Relaxed structures from a DFT study of an O vacancy in amorphous In-Ga oxide (In:Ga = 1:2)

They can include metastable forms and reference structures, such as a clean host or a free molecule. Learned potentials proposed many of the starting structures, and made any amorphous part.

A periodic cell (Ga48In24O107, charge +2), relaxed in r2SCAN:
179
Lattice="13.0655 0 0 0 13.0655 0 0 0 13.0655" pbc="T T T"
O 11.948 0.216 0.101
O 4.391 7.755 0.228
Ga 1.777 10.008 0.205
O 7.325 9.027 0.324
Ga 7.544 2.388 0.371
Ga 5.439 6.2 0.408
O 3.821 5.285 0.504
O 12.001 8.053 0.488
O 3.853 2.547 0.699
O 7.282 4.207 0.721
O 9.324 2.022 0.923
O 1.335 0.91 1.008
O 1.969 8.341 1.002
O 11.577 5.258 1.092
Ga 0.408 5.153 1.236
O 11.143 10.903 1.22
O 7.819 12.065 1.294
In 3.381 0.539 1.356
Ga 12.574 12.163 1.498
O 1.121 11.182 1.607
Ga 3.322 3.988 1.698
O 6.684 6.685 1.664
O 11.773 2.507 1.875
O 1.483 3.869 1.957
Ga 3.591 8.255 2.026
Ga 9.402 11.248 2.005
O 6.63 1.794 2.089
O 5.448 9.345 2.139
Ga 7.511 5.152 2.24
Ga 7.201 8.541 2.155
O 4.992 12.405 2.178
Ga 12.553 8.011 2.258
Ga 10.36 1.504 2.451
Ga 6.743 13.05 2.484
O 0.463 6.468 2.556
O 8.844 9.592 2.571
In 0.638 2.031 2.72
Ga 10.874 5.628 2.844
O 10.027 12.759 2.89
O 9.147 5.201 3.008
O 10.917 7.476 3.015
O 12.723 0.038 3.054
O 3.868 6.811 3.056
O 3.129 9.858 3.148
Ga 4.749 10.779 3.057
O 2.647 1 3.315
O 4.155 3.629 3.329
Ga 1.425 10.487 3.293
Ga 5.865 2.835 3.443
O 13.029 9.339 3.406
O 6.841 4.335 3.761
O 7.668 7.783 3.878
Ga 9.529 8.346 3.994
O 11.848 4.712 4.078
O 7.557 12.688 4.076
O 10.112 2.021 4.238
In 0.562 5.816 4.585
O 12.826 2.08 4.744
O 5.189 11.247 4.762
Ga 0.012 0.149 4.861
O 5.527 1.685 4.858
O 1.642 4.112 4.908
Ga 3.83 6.979 4.856
O 0.93 11.328 4.881
In 9.537 0.154 4.95
Ga 3.445 4.041 5.034
In 8.314 5.329 5.011
Ga 11.268 3.283 5.144
O 10.169 9.655 5.14
In 12.097 10.257 5.1
In 3.51 0.756 5.153
O 2.037 7.21 5.226
O 9.679 6.922 5.386
Ga 6.739 8.075 5.527
O 4.9 8.328 5.51
Ga 6.972 11.632 5.47
O 4.407 5.416 5.772
O 7.259 9.82 5.812
O 11.619 12.402 5.789
O 1.425 0.559 6.021
O 9.699 4.123 5.989
O 6.954 6.381 6.186
O 3.294 2.613 6.263
O 8.837 11.857 6.319
Ga 6.492 1.775 6.436
O 12.67 6.458 6.376
In 4.424 10.152 6.401
In 1.035 2.681 6.533
O 8.362 1.57 6.592
O 3.711 12.397 6.701
O 6.921 3.736 6.845
Ga 10.826 6.772 6.777
O 12.913 9.346 6.769
O 12.152 3.529 6.89
O 6.48 12.774 6.888
In 1.384 7.922 7.038
In 1.722 11.733 7.04
In 8.991 9.772 7.059
Ga 5.801 5.268 7.186
Ga 8.714 3.288 7.264
O 2.537 9.796 7.276
Ga 11.569 12.393 7.727
O 10.375 8.251 7.814
O 5.434 1.655 7.928
O 1.553 4.502 7.877
Ga 12.873 5.203 7.976
O 7.469 8.493 8.029
Ga 3.917 2.645 8.071
Ga 4.986 12.755 8.088
In 8.382 13.011 8.061
O 11.051 5.65 8.249
O 3.162 7.37 8.188
Ga 11.795 9.338 8.201
O 5.097 10.764 8.247
O 10.657 10.809 8.185
O 10.489 0.676 8.254
O 0.16 11.927 8.321
O 4.288 4.437 8.359
O 0.345 1.786 8.457
O 3.055 1.244 8.826
In 11.542 2.511 8.763
Ga 2.683 5.679 8.783
O 0.65 6.774 8.837
O 9.569 3.306 8.914
O 6.338 5.934 8.894
O 8.158 11.115 9.029
Ga 7.742 7.144 9.251
In 3.127 9.083 9.48
In 6.51 9.878 9.5
O 7.74 1.179 9.654
Ga 1.557 1.466 9.757
O 12.684 9.353 9.765
O 12.473 4.273 9.873
O 5.258 12.922 9.919
O 2.464 11.03 9.989
Ga 10.748 5.517 10.065
O 8.92 6.01 10.089
In 5.171 4.913 10.335
In 9.745 10.78 10.287
Ga 8.96 2.33 10.38
Ga 0.189 7.705 10.375
In 0.406 11.329 10.386
Ga 6.155 1.311 10.623
O 3.199 5.627 10.594
O 7.78 8.516 10.616
O 4.846 9.229 10.617
O 11.448 11.904 10.641
O 5.038 2.809 10.842
O 0.863 0.308 10.999
O 2.076 2.874 10.991
O 11.758 6.84 11.045
O 10.563 1.792 11.146
O 1.827 8.198 11.07
In 4.013 11.814 11.201
Ga 0.644 4.077 11.287
O 7.946 3.17 11.604
Ga 10.716 0.054 11.787
O 10.407 4.743 11.846
O 6.223 5.902 11.831
O 6.16 11.229 11.818
O 9.09 12.236 11.791
Ga 3.623 2.297 11.945
O 10.126 9.46 11.854
In 8.229 5.213 11.99
Ga 8.601 8.428 12.246
O 3.599 0.475 12.274
O 0.214 10.381 12.322
O 6.74 0.97 12.421
O 12.883 2.886 12.412
In 2.65 6.781 12.372
O 0.932 5.476 12.532
Ga 0.424 1.156 12.554
Ga 7.425 12.304 12.559
In 5.372 9.503 12.704
Ga 11.074 6.509 12.766
Ga 11.624 9.749 12.885
O 3.472 10.625 12.903
O 9.254 6.87 12.969
In 10.924 3.106 13.058

A periodic cell (Ga48In24O107, charge +2), relaxed in HSE06:
179
Lattice="13.0655 0 0 0 13.0655 0 0 0 13.0655" pbc="T T T"
O 11.964 0.195 0.099
O 4.405 7.755 0.202
Ga 1.773 10.003 0.197
O 7.313 9.019 0.318
Ga 7.557 2.385 0.368
Ga 5.442 6.207 0.399
O 3.82 5.307 0.529
O 11.98 8.06 0.503
O 3.85 2.567 0.697
O 7.333 4.2 0.724
O 9.328 2.013 0.929
O 1.361 0.944 1.002
O 1.996 8.338 0.985
O 11.585 5.276 1.104
O 11.121 10.899 1.206
Ga 0.41 5.17 1.253
O 7.814 12.075 1.303
In 3.396 0.573 1.371
Ga 12.549 12.141 1.503
O 1.099 11.171 1.595
Ga 3.316 3.997 1.704
O 6.679 6.676 1.664
O 11.766 2.496 1.863
O 1.478 3.881 1.973
Ga 3.606 8.269 2.015
Ga 9.389 11.246 2.005
O 6.623 1.794 2.095
Ga 7.187 8.542 2.148
O 5.437 9.344 2.141
Ga 7.514 5.15 2.239
O 4.984 12.416 2.204
Ga 12.524 8.017 2.272
Ga 10.36 1.497 2.452
Ga 6.738 13.053 2.495
O 0.449 6.484 2.574
O 8.831 9.596 2.571
In 0.629 2.027 2.699
Ga 10.871 5.633 2.848
O 10.026 12.751 2.892
O 12.733 0.032 3.042
O 9.143 5.226 3.015
O 10.901 7.478 3.026
O 3.864 6.846 3.073
O 3.121 9.877 3.134
Ga 4.746 10.78 3.059
O 2.654 1.01 3.321
O 4.155 3.643 3.335
Ga 1.417 10.492 3.282
Ga 5.862 2.839 3.448
O 13.016 9.354 3.402
O 6.858 4.324 3.757
O 7.66 7.798 3.873
Ga 9.516 8.353 3.996
O 11.845 4.714 4.074
O 7.553 12.678 4.085
O 10.129 1.995 4.243
In 0.557 5.822 4.593
O 12.841 2.083 4.72
O 5.211 11.196 4.769
In 9.531 0.139 4.943
Ga 0.011 0.155 4.85
O 5.513 1.694 4.862
O 1.642 4.138 4.938
Ga 3.828 6.99 4.868
O 0.929 11.331 4.872
Ga 3.442 4.052 5.037
In 8.324 5.333 5.007
Ga 11.271 3.281 5.129
O 10.188 9.651 5.134
In 12.107 10.257 5.104
In 3.49 0.779 5.163
O 2.037 7.203 5.253
O 9.665 6.929 5.399
Ga 6.744 8.072 5.524
O 4.906 8.32 5.546
Ga 6.979 11.609 5.477
O 4.406 5.42 5.779
O 7.296 9.804 5.824
O 11.629 12.398 5.784
O 1.414 0.565 6.02
O 9.685 4.104 5.971
O 6.957 6.372 6.171
O 3.276 2.625 6.265
O 8.85 11.854 6.321
Ga 6.491 1.755 6.431
O 12.654 6.453 6.36
In 4.408 10.147 6.4
In 1.026 2.693 6.526
O 8.356 1.559 6.589
O 3.705 12.407 6.688
Ga 10.825 6.771 6.777
O 12.922 9.355 6.767
O 12.151 3.525 6.866
O 6.916 3.719 6.856
O 6.495 12.768 6.883
In 1.388 7.937 7.046
In 9.022 9.761 7.05
In 1.717 11.737 7.019
Ga 5.819 5.259 7.177
Ga 8.707 3.275 7.25
O 2.537 9.812 7.277
Ga 11.576 12.39 7.719
O 10.402 8.258 7.801
O 5.419 1.634 7.906
O 1.545 4.542 7.901
Ga 12.878 5.248 7.983
O 7.511 8.477 8.04
Ga 3.918 2.636 8.064
Ga 4.999 12.739 8.074
In 8.392 13.004 8.056
O 10.501 0.674 8.245
O 11.046 5.638 8.246
O 3.133 7.381 8.221
Ga 11.812 9.342 8.202
O 5.133 10.766 8.21
O 10.666 10.808 8.186
O 0.172 11.935 8.315
O 4.296 4.426 8.359
O 0.342 1.824 8.46
In 11.536 2.533 8.714
O 3.04 1.27 8.837
Ga 2.736 5.662 8.777
O 0.574 6.855 8.798
O 9.566 3.274 8.898
O 6.342 5.917 8.892
O 8.168 11.115 9.044
Ga 7.743 7.124 9.266
In 6.526 9.848 9.448
In 3.117 9.073 9.518
O 7.735 1.166 9.647
Ga 1.544 1.486 9.76
O 12.67 9.377 9.779
O 12.466 4.284 9.881
O 5.233 12.921 9.912
O 2.464 11.009 10.024
Ga 10.765 5.52 10.073
O 8.932 5.995 10.093
In 5.189 4.895 10.337
In 9.756 10.801 10.289
Ga 8.956 2.316 10.374
Ga 0.173 7.726 10.372
In 0.407 11.339 10.386
Ga 6.151 1.295 10.62
O 3.235 5.63 10.59
O 7.734 8.483 10.629
O 4.869 9.238 10.58
O 11.45 11.916 10.644
O 5.041 2.8 10.844
O 0.876 0.31 10.998
O 2.066 2.877 11.01
O 11.765 6.839 11.06
O 1.823 8.163 11.066
O 10.534 1.78 11.175
In 4.008 11.827 11.216
Ga 0.625 4.069 11.303
O 7.958 3.171 11.597
Ga 10.713 0.05 11.801
O 6.232 5.857 11.84
O 10.114 9.462 11.837
O 9.093 12.223 11.809
Ga 3.621 2.296 11.946
O 10.418 4.742 11.864
O 6.132 11.252 11.855
In 8.244 5.203 11.989
Ga 8.592 8.428 12.238
O 3.617 0.482 12.297
O 0.207 10.362 12.313
O 6.759 0.974 12.412
O 12.864 2.861 12.4
In 2.654 6.769 12.373
O 0.944 5.459 12.547
Ga 0.43 1.144 12.558
Ga 7.423 12.304 12.567
In 5.373 9.496 12.664
Ga 11.068 6.508 12.774
O 9.251 6.872 12.949
Ga 11.613 9.744 12.874
O 3.467 10.601 12.877
In 10.916 3.088 13.049

A periodic cell (Ga48In24O107, charge +2), relaxed in r2SCAN:
179
Lattice="13.0655 0 0 0 13.0655 0 0 0 13.0655" pbc="T T T"
In 10.848 3.152 0.041
O 11.891 0.233 0.116
O 7.259 8.852 0.284
Ga 1.687 10.082 0.293
O 4.175 7.794 0.359
O 3.846 5.261 0.546
Ga 5.384 6.309 0.474
O 12.001 8.052 0.457
O 7.565 4.051 0.571
Ga 7.57 2.217 0.66
O 3.876 2.497 0.734
O 1.34 0.975 1.004
O 9.365 1.906 1.027
O 11.614 5.253 1.026
Ga 0.445 5.116 1.196
O 1.631 8.473 1.236
O 11.125 10.893 1.24
In 3.353 0.473 1.4
O 7.811 12.066 1.356
Ga 12.517 12.168 1.518
Ga 3.359 3.945 1.727
O 6.683 6.586 1.719
O 1.119 11.298 1.673
O 11.804 2.538 1.87
O 1.519 3.851 1.954
Ga 9.4 11.218 2.041
Ga 7.606 5.047 2.1
Ga 3.276 8.139 2.099
O 6.564 1.706 2.173
Ga 12.782 8.046 2.168
Ga 7.269 8.469 2.197
O 5.609 9.399 2.16
O 4.962 12.334 2.237
Ga 10.501 1.415 2.497
O 0.529 6.409 2.531
O 8.889 9.528 2.51
Ga 6.695 12.953 2.574
In 0.663 2.046 2.734
Ga 10.979 5.685 2.81
O 9.234 5.258 2.867
O 10.03 12.699 2.949
O 11.075 7.517 2.974
O 12.644 0.093 3.056
O 3.851 6.787 3.107
Ga 4.781 10.691 3.128
O 3.145 9.795 3.154
Ga 1.459 10.504 3.31
O 2.637 0.954 3.357
O 4.179 3.613 3.378
O 0.027 9.34 3.444
Ga 5.867 2.802 3.535
O 6.99 4.21 3.633
O 7.779 7.729 3.93
Ga 9.633 8.326 3.945
O 11.91 4.711 4.037
O 7.555 12.688 4.141
O 10.207 1.975 4.256
In 0.621 5.82 4.579
O 12.897 2.082 4.742
In 8.408 5.392 4.846
O 5.163 11.226 4.823
Ga 0.047 0.153 4.868
O 5.503 1.642 4.925
Ga 3.922 6.962 4.919
O 0.984 11.365 4.88
In 9.561 0.146 4.992
O 1.673 4.107 4.951
Ga 11.318 3.295 5.109
Ga 3.465 4.003 5.091
O 10.224 9.674 5.08
In 12.152 10.252 5.116
In 3.488 0.696 5.211
O 2.113 7.215 5.247
O 9.817 6.9 5.321
Ga 6.981 11.608 5.508
O 5.031 8.245 5.631
O 7.343 9.837 5.703
O 4.415 5.375 5.831
Ga 6.917 8.019 5.768
O 11.668 12.391 5.803
O 9.701 4.109 5.881
O 1.435 0.539 6.08
O 6.977 6.193 6.065
O 3.299 2.575 6.332
O 12.735 6.468 6.351
O 8.89 11.854 6.365
Ga 6.491 1.679 6.5
In 4.502 10.07 6.466
O 8.378 1.515 6.56
In 1.057 2.684 6.553
O 12.195 3.559 6.835
Ga 10.892 6.767 6.757
O 13.035 9.466 6.822
O 3.718 12.338 6.767
O 6.891 3.6 6.885
O 6.503 12.719 6.939
In 9.087 9.782 6.991
Ga 8.716 3.271 7.141
In 1.426 7.905 7.056
In 1.724 11.659 7.068
Ga 5.875 5.178 7.168
O 2.611 9.748 7.338
O 7.673 8.287 7.633
Ga 11.611 12.407 7.739
O 10.492 8.271 7.755
O 5.45 1.541 8.022
O 1.607 4.612 7.956
Ga 12.938 5.319 8.036
Ga 3.943 2.54 8.143
Ga 5 12.663 8.136
In 8.448 13.004 8.092
O 10.535 0.711 8.216
O 11.061 5.615 8.208
Ga 11.889 9.324 8.234
O 10.718 10.807 8.196
O 3.148 7.324 8.289
O 5.163 10.678 8.317
O 4.42 4.315 8.372
O 0.202 11.993 8.37
O 0.36 1.867 8.493
In 11.533 2.593 8.649
O 9.567 3.307 8.794
Ga 2.975 5.556 8.776
O 6.35 5.967 8.841
O 0.404 7.048 8.768
O 3.055 1.155 8.896
Ga 7.743 7.206 9.101
O 8.192 11.109 9.069
In 3.139 9.058 9.529
O 7.754 1.112 9.691
Ga 1.539 1.435 9.784
O 12.475 4.319 9.84
O 12.559 9.434 9.916
In 6.46 10.251 9.901
Ga 10.735 5.573 10.031
O 2.382 10.976 10.029
O 5.317 12.747 9.992
O 8.966 6.212 10.059
Ga 8.785 2.517 10.284
In 9.842 10.803 10.268
In 5.514 4.7 10.363
Ga 0.153 7.773 10.438
In 0.345 11.382 10.435
O 7.704 8.596 10.457
Ga 6.14 1.254 10.602
O 3.476 5.49 10.572
O 11.417 12.106 10.598
O 4.931 2.648 10.802
O 7.468 3.635 10.84
O 4.715 9.471 10.827
O 2.038 2.833 11.039
O 0.899 0.295 11.066
O 11.774 6.807 11.07
O 1.838 8.109 11.116
O 10.224 1.905 11.303
Ga 0.592 4.028 11.259
In 3.902 11.739 11.255
Ga 10.607 0.161 11.808
O 10.312 4.721 11.791
O 10.088 9.444 11.822
In 8.209 5.29 11.897
O 6.188 5.99 11.917
O 9.121 12.148 11.87
Ga 3.579 2.233 11.988
O 6.226 11.217 11.953
Ga 8.526 8.419 12.123
In 2.759 6.574 12.196
O 3.642 0.411 12.336
O 12.758 2.852 12.33
O 6.914 1.058 12.403
O 0.148 10.445 12.387
O 0.993 5.403 12.493
Ga 0.367 1.166 12.583
Ga 7.484 12.342 12.619
Ga 11.045 6.541 12.767
O 9.232 6.907 12.922
Ga 11.558 9.734 12.904
In 5.304 9.571 12.972
O 3.397 10.667 13.062

A periodic cell (Ga48In24O107, charge +2), relaxed in HSE06:
179
Lattice="13.0655 0 0 0 13.0655 0 0 0 13.0655" pbc="T T T"
In 10.843 3.139 0.036
O 11.902 0.217 0.106
O 4.176 7.793 0.349
O 7.25 8.845 0.275
Ga 1.681 10.081 0.288
Ga 5.387 6.315 0.472
O 11.984 8.056 0.469
O 7.587 4.048 0.573
O 3.844 5.276 0.572
Ga 7.572 2.217 0.664
O 3.874 2.507 0.733
O 1.359 0.993 0.994
O 9.362 1.911 1.035
O 11.619 5.264 1.037
Ga 0.444 5.124 1.218
O 1.63 8.484 1.245
O 11.107 10.891 1.225
In 3.366 0.501 1.411
O 7.807 12.072 1.355
Ga 12.497 12.153 1.514
Ga 3.351 3.945 1.731
O 6.682 6.587 1.718
O 1.098 11.292 1.659
O 11.795 2.524 1.859
O 1.514 3.852 1.966
Ga 9.39 11.217 2.036
Ga 7.607 5.051 2.095
Ga 3.279 8.156 2.091
O 5.611 9.419 2.146
O 6.564 1.707 2.177
Ga 12.772 8.047 2.176
Ga 7.261 8.477 2.196
O 4.958 12.347 2.26
Ga 10.493 1.41 2.496
O 8.881 9.532 2.509
O 0.522 6.416 2.552
Ga 6.696 12.956 2.578
In 0.652 2.034 2.709
Ga 10.974 5.691 2.816
O 9.227 5.28 2.871
O 10.023 12.694 2.946
O 12.646 0.08 3.042
O 11.069 7.518 2.98
O 3.855 6.832 3.125
O 3.141 9.817 3.135
Ga 4.779 10.696 3.131
Ga 1.451 10.507 3.294
O 2.647 0.957 3.357
O 4.174 3.622 3.384
O 0.017 9.351 3.438
Ga 5.863 2.81 3.536
O 6.996 4.207 3.622
O 7.776 7.747 3.933
Ga 9.627 8.325 3.946
O 11.903 4.713 4.036
O 7.55 12.672 4.144
O 10.216 1.947 4.26
In 0.613 5.823 4.596
O 12.913 2.075 4.704
In 8.409 5.394 4.843
O 5.175 11.181 4.835
Ga 0.044 0.151 4.853
O 5.495 1.654 4.926
Ga 3.924 6.973 4.933
O 0.985 11.365 4.869
In 9.552 0.129 4.983
O 1.668 4.129 4.981
Ga 11.311 3.286 5.089
Ga 3.457 4.015 5.095
O 10.242 9.663 5.077
In 12.161 10.247 5.117
In 3.474 0.719 5.215
O 9.816 6.892 5.324
O 2.114 7.207 5.273
Ga 6.982 11.593 5.514
O 5.036 8.24 5.673
O 7.363 9.833 5.728
O 4.415 5.377 5.832
Ga 6.925 8.017 5.779
O 11.678 12.379 5.795
O 9.682 4.095 5.86
O 1.425 0.541 6.07
O 6.974 6.185 6.05
O 3.278 2.585 6.328
O 12.736 6.456 6.359
O 8.904 11.85 6.37
Ga 6.492 1.671 6.493
In 1.038 2.682 6.533
In 4.501 10.064 6.484
O 8.375 1.506 6.556
O 12.171 3.509 6.799
Ga 10.898 6.755 6.754
O 13.038 9.46 6.814
O 3.714 12.357 6.758
O 6.892 3.59 6.89
O 6.515 12.721 6.933
In 9.112 9.768 6.976
In 1.726 11.669 7.046
Ga 8.714 3.259 7.128
In 1.441 7.927 7.061
Ga 5.885 5.172 7.163
O 2.614 9.769 7.345
O 7.715 8.262 7.625
O 10.514 8.265 7.738
Ga 11.61 12.388 7.728
O 5.433 1.533 7.995
O 1.602 4.646 7.985
Ga 3.941 2.546 8.129
Ga 12.956 5.367 8.073
Ga 5.011 12.663 8.125
In 8.454 13.001 8.086
O 10.544 0.696 8.212
O 11.077 5.604 8.212
Ga 11.902 9.311 8.232
O 10.721 10.79 8.199
O 3.126 7.342 8.324
O 5.196 10.697 8.302
O 4.421 4.316 8.373
O 0.208 11.983 8.354
O 0.363 1.899 8.491
In 11.531 2.595 8.609
O 9.57 3.278 8.778
Ga 2.992 5.564 8.787
O 6.358 5.956 8.838
O 0.378 7.107 8.759
O 3.049 1.191 8.91
Ga 7.749 7.196 9.102
O 8.195 11.132 9.101
In 3.122 9.05 9.572
O 7.74 1.115 9.676
Ga 1.532 1.458 9.784
O 12.478 4.328 9.851
O 12.561 9.445 9.915
In 6.465 10.256 9.899
Ga 10.746 5.574 10.04
O 5.291 12.757 9.992
O 8.977 6.205 10.057
O 2.375 10.956 10.069
Ga 8.781 2.508 10.273
In 9.849 10.817 10.268
In 5.529 4.695 10.362
Ga 0.146 7.789 10.448
In 0.342 11.389 10.428
O 7.684 8.587 10.451
Ga 6.137 1.245 10.607
O 3.503 5.495 10.577
O 11.418 12.11 10.595
O 4.947 2.651 10.823
O 7.483 3.645 10.827
O 4.721 9.484 10.814
O 0.9 0.299 11.053
O 2.031 2.832 11.062
O 11.783 6.805 11.081
O 1.836 8.07 11.125
O 10.195 1.897 11.32
Ga 0.577 4.019 11.277
In 3.897 11.745 11.261
Ga 10.61 0.161 11.807
O 10.32 4.723 11.808
O 10.081 9.45 11.808
In 8.217 5.284 11.893
O 6.194 5.961 11.928
O 6.234 11.215 11.946
O 9.13 12.147 11.88
Ga 3.582 2.227 11.987
Ga 8.517 8.422 12.111
In 2.764 6.545 12.2
O 12.739 2.826 12.318
O 3.652 0.409 12.353
O 6.926 1.055 12.402
O 0.143 10.427 12.374
O 1.002 5.382 12.513
Ga 0.374 1.153 12.58
Ga 7.49 12.339 12.617
Ga 11.041 6.539 12.773
O 9.23 6.909 12.895
Ga 11.55 9.73 12.896
In 5.303 9.57 12.959
O 3.394 10.649 13.043

A periodic cell (Ga48In24O107, charge +2), relaxed in r2SCAN:
179
Lattice="13.0655 0 0 0 13.0655 0 0 0 13.0655" pbc="T T T"
In 10.842 3.14 0.041
O 11.868 0.245 0.106
O 4.186 7.787 0.296
O 7.279 8.944 0.307
Ga 1.694 10.087 0.267
Ga 5.367 6.29 0.444
O 3.829 5.253 0.514
O 12.007 8.063 0.453
Ga 7.557 2.235 0.645
O 7.554 4.071 0.587
O 3.857 2.499 0.714
O 1.301 0.96 0.987
O 9.347 1.915 1.023
O 11.602 5.26 1.033
Ga 0.431 5.125 1.189
O 1.657 8.491 1.229
O 11.123 10.91 1.242
In 3.326 0.478 1.364
O 7.798 12.095 1.358
Ga 12.523 12.19 1.502
Ga 3.336 3.948 1.703
O 6.669 6.611 1.673
O 1.119 11.307 1.655
O 11.779 2.545 1.88
O 1.5 3.852 1.938
Ga 9.388 11.245 2.028
Ga 7.594 5.088 2.102
Ga 3.342 8.209 2.058
O 5.511 9.35 2.136
O 6.566 1.736 2.174
Ga 12.787 8.059 2.16
Ga 7.226 8.507 2.156
O 4.947 12.373 2.236
Ga 10.47 1.43 2.502
O 0.511 6.418 2.521
O 8.86 9.563 2.527
Ga 6.687 12.982 2.578
In 0.643 2.048 2.718
Ga 10.952 5.705 2.803
O 9.207 5.285 2.898
O 11.059 7.536 2.972
O 10.02 12.714 2.954
O 12.638 0.098 3.052
O 3.812 6.801 3.054
Ga 4.764 10.717 3.081
O 3.126 9.837 3.171
O 2.619 0.985 3.322
Ga 1.434 10.526 3.303
O 4.16 3.638 3.356
O 0.005 9.359 3.432
Ga 5.852 2.841 3.513
O 6.943 4.279 3.643
O 7.727 7.743 3.857
Ga 9.617 8.351 3.93
O 11.878 4.727 4.03
O 7.546 12.69 4.143
O 10.175 1.987 4.264
In 0.582 5.832 4.564
O 12.873 2.101 4.73
O 5.203 11.203 4.782
Ga 0.013 0.169 4.865
O 5.497 1.667 4.89
O 1.662 4.139 4.938
In 8.365 5.395 4.881
Ga 3.845 6.976 4.859
O 0.947 11.377 4.884
In 9.545 0.146 4.997
Ga 11.299 3.307 5.1
Ga 3.456 4.043 5.068
O 10.191 9.678 5.096
In 12.12 10.26 5.109
In 3.469 0.747 5.173
O 2.06 7.23 5.235
O 9.754 6.935 5.32
Ga 6.788 8.061 5.512
O 4.941 8.302 5.508
Ga 6.98 11.596 5.506
O 7.334 9.796 5.743
O 4.437 5.42 5.777
O 11.634 12.403 5.802
O 9.694 4.14 5.891
O 1.415 0.572 6.053
O 7.014 6.351 6.141
O 3.29 2.613 6.295
O 12.691 6.471 6.336
In 4.399 10.116 6.391
O 8.852 11.84 6.362
Ga 6.486 1.712 6.457
In 1.046 2.709 6.537
O 8.361 1.537 6.56
Ga 10.852 6.761 6.744
O 3.706 12.373 6.706
O 12.178 3.571 6.828
O 6.904 3.679 6.803
O 12.943 9.417 6.811
O 6.485 12.737 6.914
In 1.38 7.924 7.047
In 9.04 9.763 7.026
Ga 8.709 3.289 7.146
In 1.709 11.726 7.061
Ga 5.872 5.241 7.156
O 2.539 9.784 7.3
Ga 11.572 12.387 7.741
O 10.4 8.243 7.776
O 1.591 4.619 7.936
O 5.445 1.595 7.965
Ga 12.913 5.313 8.005
O 7.476 8.522 7.977
Ga 3.936 2.583 8.106
Ga 4.987 12.699 8.104
In 8.405 13.006 8.089
O 10.504 0.699 8.212
O 11.046 5.621 8.201
Ga 11.82 9.3 8.24
O 5.092 10.714 8.23
O 10.676 10.793 8.204
O 4.407 4.361 8.332
O 3.125 7.354 8.254
O 0.172 11.986 8.357
O 0.346 1.87 8.464
In 11.518 2.573 8.634
O 3.026 1.195 8.824
O 9.563 3.31 8.794
Ga 2.949 5.586 8.755
O 0.396 7.026 8.761
O 6.375 5.949 8.85
O 8.153 11.128 9.079
Ga 7.765 7.172 9.184
In 3.113 9.083 9.517
In 6.508 9.877 9.493
O 7.742 1.139 9.672
Ga 1.532 1.452 9.756
O 12.452 4.309 9.834
O 12.56 9.426 9.891
O 5.275 12.838 9.94
Ga 10.758 5.536 10.034
O 2.402 11 10.036
O 8.985 6.141 10.058
Ga 8.784 2.52 10.288
In 9.774 10.808 10.297
In 5.496 4.706 10.352
Ga 0.143 7.768 10.422
In 0.341 11.382 10.42
O 3.459 5.513 10.546
Ga 6.136 1.289 10.59
O 7.732 8.517 10.586
O 11.385 12.073 10.614
O 4.808 9.402 10.693
O 4.907 2.673 10.78
O 7.461 3.622 10.859
O 0.844 0.319 11.017
O 2.023 2.847 11.011
O 11.769 6.801 11.067
O 1.827 8.118 11.097
In 3.998 11.748 11.229
O 10.222 1.895 11.296
Ga 0.576 4.032 11.254
Ga 10.574 0.146 11.81
O 10.316 4.714 11.806
O 10.105 9.453 11.842
In 8.21 5.282 11.909
O 6.189 5.982 11.898
O 9.066 12.154 11.885
Ga 3.561 2.237 11.965
O 6.06 11.313 12.036
In 2.741 6.584 12.181
Ga 8.568 8.432 12.208
O 3.575 0.417 12.302
O 12.758 2.865 12.344
O 6.894 1.085 12.392
O 0.151 10.458 12.371
O 0.976 5.413 12.483
Ga 0.347 1.165 12.555
Ga 7.41 12.343 12.618
Ga 11.052 6.54 12.768
In 5.315 9.537 12.845
Ga 11.573 9.754 12.908
O 9.239 6.892 12.964
O 3.399 10.62 12.99
